Relaxed structures from a DFT study of N on Si's site at the Lomer edge dislocation in Si (Fd-3m)

They can include metastable forms and reference structures, such as a clean host or a free molecule. Learned potentials proposed many of the starting structures, and made any amorphous part.

The defect in the dipole's cell (NSi559, charge +1), relaxed in r2SCAN:
560
Lattice="19.118 -19.3038 -1.9265 19.1181 19.3038 1.9234 0 0 15.3992" pbc="T T T"
Si 19.176 -17.248 -0.001
Si 21.201 -15.865 -0.002
Si 17.362 -15.842 -0.002
Si 15.891 -11.678 -0.001
Si 19.626 -11.737 -0.002
Si 23.468 -11.73 -0.003
Si 12.115 -11.563 -0.001
Si 25.449 -10.366 -0.003
Si 10.192 -10.288 -0.001
Si 14.042 -10.301 -0.001
Si 17.781 -10.317 -0.002
Si 21.551 -10.341 -0.003
Si 8.272 -6.469 0
Si 12.113 -6.47 -0.001
Si 15.82 -6.315 -0.001
Si 19.527 -6.195 -0.003
Si 23.397 -6.159 -0.004
Si 27.351 -6.031 -0.003
Si 31.274 -6.032 -0.002
Si 10.193 -5.235 -0.001
Si 6.49 -5.02 0
Si 13.896 -5.021 -0.001
Si 17.573 -4.819 -0.002
Si 21.392 -4.806 -0.003
Si 25.292 -4.731 -0.002
Si 33.335 -4.738 -0.002
Si 29.31 -4.567 -0.004
Si 9.001 -1.241 -0.001
Si 11.384 -1.241 0
Si 5.405 -0.763 0
Si 14.979 -0.763 0
Si 1.528 -0.707 0.001
Si 18.851 -0.709 0.001
Si 22.714 -0.672 0.001
Si 35.879 -0.665 -0.001
Si 31.908 -0.535 0.01
Si 26.668 -0.448 0.077
Si 28.056 1.437 0.273
Si 18.832 -18.593 1.923
Si 17.571 -14.487 1.923
Si 21.389 -14.495 1.923
Si 19.526 -13.106 1.922
Si 23.393 -13.134 1.922
Si 15.825 -12.986 1.926
Si 10.193 -9.008 1.924
Si 14.041 -9.017 1.923
Si 17.78 -8.983 1.924
Si 21.552 -8.95 1.923
Si 25.449 -8.93 1.923
Si 29.313 -8.925 1.922
Si 8.262 -7.744 1.924
Si 12.124 -7.745 1.923
Si 15.887 -7.628 1.924
Si 19.625 -7.561 1.923
Si 23.472 -7.561 1.923
Si 27.377 -7.48 1.922
Si 10.192 -3.99 1.925
Si 6.582 -3.719 1.925
Si 13.803 -3.721 1.924
Si 17.384 -3.463 1.923
Si 21.209 -3.44 1.923
Si 25.153 -3.341 1.923
Si 33.457 -3.34 1.923
Si 29.306 -3.112 1.923
Si 8.504 -2.474 1.924
Si 11.88 -2.476 1.925
Si 4.983 -2.097 1.925
Si 15.4 -2.098 1.923
Si 19.194 -2.057 1.924
Si 23.049 -2.025 1.923
Si 35.561 -2.022 1.922
Si 27.046 -1.896 1.923
Si 31.547 -1.903 1.923
Si 7.937 1.897 1.924
Si 12.462 1.897 1.924
Si 3.927 2.023 1.925
Si 16.487 2.024 1.924
Si 20.393 2.057 1.924
Si 24.25 2.097 1.923
Si 34.479 2.099 1.922
N 27.71 2.532 1.923
Si 30.98 2.524 1.923
Si 10.198 3.114 1.924
Si 6.039 3.345 1.924
Si 14.365 3.344 1.924
Si 18.344 3.435 1.924
Si 22.222 3.475 1.924
Si 26.053 3.529 1.923
Si 29.103 3.811 1.923
Si 32.911 3.76 1.922
Si 8.257 7.486 1.924
Si 12.134 7.485 1.924
Si 16.043 7.569 1.924
Si 19.887 7.561 1.924
Si 23.628 7.611 1.923
Si 27.38 7.752 1.923
Si 10.195 8.929 1.924
Si 14.061 8.935 1.924
Si 17.96 8.955 1.924
Si 21.735 8.975 1.923
Si 25.458 9.014 1.923
Si 23.681 12.996 1.923
Si 16.111 13.138 1.925
Si 19.979 13.105 1.924
Si 18.113 14.495 1.924
Si 21.927 14.489 1.924
Si 28.057 1.437 3.572
Si 19.19 -17.249 3.848
Si 21.209 -15.865 3.848
Si 17.38 -15.842 3.848
Si 19.624 -11.738 3.848
Si 23.467 -11.731 3.847
Si 12.093 -11.601 3.82
Si 25.448 -10.366 3.848
Si 10.195 -10.291 3.847
Si 14.021 -10.324 3.832
Si 17.778 -10.318 3.85
Si 21.55 -10.342 3.848
Si 12.113 -6.471 3.849
Si 15.82 -6.314 3.849
Si 19.527 -6.195 3.849
Si 23.397 -6.159 3.85
Si 27.35 -6.031 3.848
Si 31.274 -6.033 3.847
Si 10.193 -5.237 3.849
Si 6.489 -5.021 3.849
Si 13.896 -5.022 3.849
Si 17.574 -4.819 3.849
Si 21.392 -4.806 3.849
Si 25.292 -4.731 3.848
Si 33.335 -4.739 3.847
Si 29.31 -4.568 3.85
Si 9.001 -1.242 3.849
Si 11.384 -1.242 3.849
Si 5.405 -0.764 3.85
Si 14.979 -0.764 3.848
Si 1.528 -0.708 3.85
Si 18.85 -0.71 3.847
Si 22.714 -0.672 3.845
Si 35.879 -0.666 3.846
Si 31.908 -0.535 3.835
Si 26.668 -0.448 3.769
Si 7.542 0.546 3.849
Si 12.844 0.546 3.849
Si 3.595 0.669 3.85
Si 16.789 0.668 3.849
Si 34.062 0.767 3.848
Si 30.446 1.276 3.804
Si 10.196 4.574 3.849
Si 6.167 4.743 3.849
Si 14.227 4.74 3.849
Si 18.13 4.804 3.846
Si 21.952 4.811 3.848
Si 25.695 4.947 3.797
Si 29.247 5.171 3.808
Si 8.232 6.037 3.849
Si 12.161 6.036 3.848
Si 16.122 6.165 3.847
Si 19.993 6.193 3.846
Si 23.74 6.253 3.807
Si 31.189 6.414 3.805
Si 17.959 10.346 3.849
Si 21.732 10.312 3.847
Si 25.458 10.297 3.848
Si 14.06 10.371 3.849
Si 16.039 11.734 3.849
Si 19.885 11.735 3.848
Si 23.614 11.683 3.847
Si 12.131 11.823 3.849
Si 22.114 15.845 3.849
Si 18.288 15.868 3.849
Si 20.303 17.251 3.848
Si 15.887 -11.68 3.852
Si 8.272 -6.471 3.85
Si 20.664 0.707 3.851
Si 24.519 0.761 3.852
Si 33.016 5.031 3.856
Si 27.39 6.488 3.854
Si 25.192 -3.291 5.741
Si 27.097 -1.812 5.735
Si 27.61 2.499 5.674
Si 23.649 7.583 5.745
Si 18.846 -18.593 5.773
Si 17.575 -14.485 5.773
Si 21.391 -14.495 5.773
Si 19.528 -13.104 5.774
Si 23.393 -13.133 5.773
Si 15.816 -13 5.772
Si 10.195 -9.012 5.773
Si 14.033 -9.031 5.761
Si 17.778 -8.985 5.775
Si 21.551 -8.95 5.774
Si 25.449 -8.929 5.773
Si 29.313 -8.924 5.772
Si 8.262 -7.75 5.772
Si 12.124 -7.747 5.773
Si 15.879 -7.638 5.767
Si 19.623 -7.562 5.774
Si 23.471 -7.561 5.774
Si 27.376 -7.478 5.773
Si 10.193 -3.992 5.775
Si 6.582 -3.721 5.775
Si 13.805 -3.72 5.773
Si 17.387 -3.463 5.774
Si 21.219 -3.432 5.771
Si 33.46 -3.334 5.767
Si 29.318 -3.092 5.766
Si 8.505 -2.477 5.774
Si 11.882 -2.477 5.774
Si 4.984 -2.098 5.775
Si 15.402 -2.097 5.773
Si 19.198 -2.054 5.773
Si 23.061 -2.013 5.77
Si 35.567 -2.022 5.772
Si 31.559 -1.886 5.768
Si 7.936 1.897 5.774
Si 12.45 1.896 5.774
Si 3.933 2.023 5.774
Si 16.452 2.022 5.773
Si 20.309 2.052 5.774
Si 24.104 2.102 5.774
Si 34.509 2.097 5.771
Si 30.97 2.478 5.754
Si 10.193 3.113 5.774
Si 6.04 3.345 5.774
Si 14.346 3.343 5.774
Si 18.294 3.436 5.774
Si 22.118 3.458 5.775
Si 25.694 3.731 5.773
Si 32.905 3.712 5.766
Si 29.297 4.006 5.778
Si 8.257 7.486 5.774
Si 12.134 7.484 5.774
Si 16.044 7.568 5.772
Si 19.89 7.559 5.771
Si 27.381 7.756 5.78
Si 10.195 8.928 5.774
Si 14.061 8.934 5.773
Si 17.963 8.954 5.772
Si 21.751 8.956 5.758
Si 25.457 9.011 5.771
Si 23.68 12.996 5.772
Si 16.111 13.138 5.773
Si 19.978 13.105 5.772
Si 18.113 14.495 5.773
Si 21.927 14.488 5.773
Si 28.117 1.252 7.645
Si 19.196 -17.249 7.698
Si 21.213 -15.865 7.698
Si 17.387 -15.842 7.698
Si 15.884 -11.687 7.699
Si 19.627 -11.736 7.7
Si 23.467 -11.729 7.698
Si 12.12 -11.56 7.699
Si 25.448 -10.363 7.699
Si 10.193 -10.29 7.699
Si 14.043 -10.298 7.699
Si 17.776 -10.323 7.699
Si 21.552 -10.338 7.701
Si 8.274 -6.476 7.699
Si 12.115 -6.473 7.698
Si 15.815 -6.326 7.698
Si 19.531 -6.192 7.697
Si 23.411 -6.14 7.687
Si 27.354 -6.023 7.694
Si 31.275 -6.028 7.694
Si 10.193 -5.24 7.699
Si 6.491 -5.025 7.699
Si 13.897 -5.023 7.698
Si 17.57 -4.826 7.697
Si 21.396 -4.8 7.696
Si 25.309 -4.702 7.681
Si 33.335 -4.733 7.695
Si 29.312 -4.559 7.694
Si 9.002 -1.243 7.699
Si 11.384 -1.243 7.699
Si 5.409 -0.764 7.699
Si 14.976 -0.765 7.698
Si 1.538 -0.709 7.699
Si 18.847 -0.711 7.698
Si 22.721 -0.663 7.697
Si 35.902 -0.668 7.696
Si 26.664 -0.53 7.694
Si 31.958 -0.54 7.694
Si 7.544 0.546 7.699
Si 12.841 0.546 7.699
Si 3.601 0.669 7.699
Si 16.784 0.669 7.698
Si 20.656 0.71 7.699
Si 24.528 0.77 7.698
Si 34.093 0.765 7.697
Si 30.493 1.245 7.688
Si 10.193 4.574 7.699
Si 6.167 4.743 7.699
Si 14.219 4.741 7.699
Si 18.113 4.808 7.698
Si 21.928 4.816 7.698
Si 25.609 5.025 7.703
Si 33.005 5.014 7.694
Si 29.302 5.242 7.707
Si 8.23 6.038 7.699
Si 12.156 6.037 7.699
Si 16.111 6.168 7.699
Si 19.977 6.195 7.699
Si 23.682 6.307 7.696
Si 27.385 6.479 7.702
Si 31.226 6.467 7.695
Si 17.96 10.345 7.697
Si 21.738 10.303 7.686
Si 25.455 10.295 7.697
Si 14.06 10.371 7.698
Si 16.04 11.734 7.698
Si 19.889 11.729 7.692
Si 23.613 11.682 7.696
Si 12.131 11.823 7.699
Si 22.116 15.844 7.698
Si 18.292 15.865 7.698
Si 20.306 17.251 7.698
Si 18.846 -18.593 9.623
Si 17.574 -14.486 9.623
Si 21.391 -14.495 9.623
Si 19.528 -13.105 9.623
Si 23.393 -13.133 9.623
Si 15.816 -13 9.625
Si 10.196 -9.012 9.625
Si 14.034 -9.03 9.636
Si 17.78 -8.983 9.622
Si 21.56 -8.937 9.622
Si 25.451 -8.924 9.622
Si 29.313 -8.919 9.623
Si 8.262 -7.749 9.627
Si 12.125 -7.746 9.625
Si 15.881 -7.636 9.63
Si 19.626 -7.558 9.622
Si 23.483 -7.54 9.622
Si 27.377 -7.471 9.622
Si 10.193 -3.992 9.623
Si 6.583 -3.722 9.623
Si 13.804 -3.722 9.623
Si 17.385 -3.464 9.621
Si 21.217 -3.432 9.622
Si 25.172 -3.324 9.622
Si 33.463 -3.337 9.622
Si 29.317 -3.102 9.622
Si 8.505 -2.477 9.623
Si 11.882 -2.477 9.623
Si 4.985 -2.098 9.624
Si 15.401 -2.098 9.623
Si 19.195 -2.056 9.622
Si 23.058 -2.015 9.623
Si 35.571 -2.022 9.621
Si 27.07 -1.881 9.622
Si 31.566 -1.888 9.622
Si 7.937 1.897 9.624
Si 12.448 1.896 9.624
Si 3.935 2.023 9.624
Si 16.45 2.022 9.623
Si 20.306 2.054 9.623
Si 24.101 2.101 9.623
Si 34.519 2.099 9.621
Si 27.623 2.477 9.622
Si 30.992 2.473 9.623
Si 10.192 3.112 9.624
Si 6.042 3.345 9.624
Si 14.343 3.343 9.624
Si 18.29 3.438 9.624
Si 22.114 3.461 9.624
Si 25.702 3.718 9.623
Si 32.916 3.715 9.622
Si 29.307 3.987 9.623
Si 8.256 7.487 9.625
Si 12.131 7.486 9.624
Si 16.038 7.571 9.624
Si 19.881 7.563 9.624
Si 23.614 7.621 9.623
Si 27.377 7.756 9.623
Si 10.194 8.931 9.625
Si 14.057 8.937 9.625
Si 17.956 8.957 9.624
Si 21.726 8.982 9.623
Si 25.452 9.014 9.623
Si 23.68 12.993 9.622
Si 16.111 13.139 9.622
Si 19.985 13.095 9.623
Si 18.118 14.49 9.622
Si 21.928 14.486 9.623
Si 19.19 -17.25 11.549
Si 21.209 -15.866 11.548
Si 17.38 -15.842 11.548
Si 15.888 -11.68 11.545
Si 19.626 -11.736 11.546
Si 23.467 -11.729 11.547
Si 25.448 -10.363 11.546
Si 17.778 -10.317 11.546
Si 21.552 -10.338 11.545
Si 8.273 -6.47 11.549
Si 12.114 -6.47 11.549
Si 15.823 -6.312 11.549
Si 19.532 -6.191 11.547
Si 10.194 -5.236 11.549
Si 6.49 -5.021 11.549
Si 13.898 -5.021 11.549
Si 17.577 -4.817 11.548
Si 21.397 -4.8 11.548
Si 9.002 -1.243 11.548
Si 11.384 -1.244 11.548
Si 5.409 -0.765 11.549
Si 14.976 -0.765 11.548
Si 1.538 -0.709 11.549
Si 18.846 -0.712 11.547
Si 22.721 -0.663 11.549
Si 35.902 -0.669 11.546
Si 7.544 0.546 11.549
Si 12.841 0.546 11.548
Si 3.601 0.669 11.549
Si 16.784 0.669 11.548
Si 20.655 0.709 11.546
Si 24.528 0.77 11.548
Si 34.093 0.765 11.546
Si 10.193 4.574 11.549
Si 6.167 4.743 11.549
Si 14.219 4.741 11.549
Si 18.113 4.807 11.549
Si 21.928 4.816 11.549
Si 25.609 5.025 11.543
Si 29.302 5.241 11.539
Si 8.23 6.038 11.549
Si 12.156 6.037 11.549
Si 16.111 6.168 11.549
Si 19.977 6.195 11.549
Si 23.682 6.307 11.549
Si 27.385 6.479 11.544
Si 31.226 6.466 11.549
Si 25.455 10.295 11.549
Si 14.059 10.374 11.549
Si 16.038 11.738 11.55
Si 23.613 11.682 11.549
Si 12.13 11.829 11.549
Si 22.117 15.843 11.548
Si 18.294 15.864 11.547
Si 20.308 17.251 11.548
Si 12.093 -11.601 11.577
Si 10.195 -10.291 11.551
Si 14.022 -10.324 11.565
Si 23.411 -6.14 11.557
Si 27.354 -6.023 11.55
Si 31.274 -6.027 11.55
Si 25.309 -4.701 11.564
Si 33.334 -4.732 11.55
Si 29.312 -4.559 11.551
Si 26.664 -0.531 11.551
Si 31.958 -0.541 11.55
Si 30.493 1.245 11.557
Si 28.117 1.252 11.599
Si 33.004 5.013 11.551
Si 17.958 10.348 11.551
Si 21.737 10.304 11.559
Si 19.889 11.73 11.555
Si 18.832 -18.592 13.473
Si 17.571 -14.486 13.473
Si 21.389 -14.495 13.472
Si 19.527 -13.105 13.472
Si 23.393 -13.133 13.472
Si 15.825 -12.986 13.471
Si 10.193 -9.008 13.474
Si 14.041 -9.017 13.474
Si 17.78 -8.983 13.472
Si 21.552 -8.949 13.471
Si 25.449 -8.929 13.472
Si 29.313 -8.923 13.472
Si 8.262 -7.743 13.474
Si 12.124 -7.745 13.474
Si 15.887 -7.628 13.472
Si 19.625 -7.56 13.471
Si 23.472 -7.561 13.471
Si 27.376 -7.478 13.471
Si 10.193 -3.99 13.474
Si 6.583 -3.719 13.474
Si 13.805 -3.719 13.474
Si 17.389 -3.46 13.474
Si 21.219 -3.432 13.474
Si 25.192 -3.291 13.503
Si 33.46 -3.333 13.478
Si 29.318 -3.092 13.479
Si 8.505 -2.475 13.473
Si 11.882 -2.475 13.474
Si 4.984 -2.097 13.475
Si 15.403 -2.096 13.473
Si 19.2 -2.052 13.474
Si 23.061 -2.013 13.475
Si 35.565 -2.02 13.473
Si 31.559 -1.886 13.477
Si 27.097 -1.811 13.511
Si 7.936 1.897 13.474
Si 12.45 1.896 13.474
Si 3.933 2.022 13.474
Si 16.453 2.021 13.473
Si 20.309 2.051 13.472
Si 24.104 2.102 13.472
Si 34.509 2.096 13.472
Si 30.97 2.478 13.491
Si 10.193 3.112 13.474
Si 6.04 3.345 13.474
Si 14.346 3.343 13.474
Si 18.294 3.436 13.473
Si 22.117 3.457 13.472
Si 25.694 3.73 13.473
Si 32.905 3.711 13.479
Si 29.296 4.005 13.467
Si 8.257 7.487 13.473
Si 12.133 7.486 13.474
Si 16.044 7.569 13.475
Si 19.89 7.56 13.476
Si 23.649 7.583 13.501
Si 27.381 7.756 13.465
Si 10.195 8.931 13.473
Si 14.061 8.936 13.474
Si 17.963 8.955 13.475
Si 21.751 8.957 13.488
Si 25.457 9.012 13.475
Si 23.681 12.996 13.473
Si 16.11 13.142 13.476
Si 19.978 13.106 13.475
Si 18.113 14.497 13.475
Si 21.927 14.489 13.474
Si 27.61 2.498 13.57
Si 7.542 0.547 15.399
Si 12.845 0.546 15.398
Si 3.595 0.669 15.399
Si 16.79 0.668 15.398
Si 20.665 0.708 15.396
Si 24.519 0.76 15.394
Si 34.061 0.768 15.395
Si 30.445 1.276 15.442
Si 10.196 4.575 15.398
Si 6.167 4.743 15.398
Si 14.227 4.74 15.399
Si 18.129 4.804 15.4
Si 21.951 4.811 15.399
Si 25.695 4.947 15.449
Si 33.016 5.031 15.388
Si 29.247 5.171 15.438
Si 8.232 6.038 15.398
Si 12.161 6.036 15.399
Si 16.121 6.165 15.4
Si 19.993 6.193 15.401
Si 23.74 6.253 15.438
Si 31.189 6.414 15.439
Si 27.39 6.488 15.391
Si 17.959 10.347 15.399
Si 21.732 10.313 15.399
Si 25.457 10.297 15.398
Si 14.06 10.372 15.399
Si 16.039 11.736 15.399
Si 19.884 11.736 15.399
Si 23.614 11.683 15.398
Si 12.131 11.824 15.398
Si 22.116 15.845 15.399
Si 18.291 15.868 15.4
Si 20.305 17.252 15.398
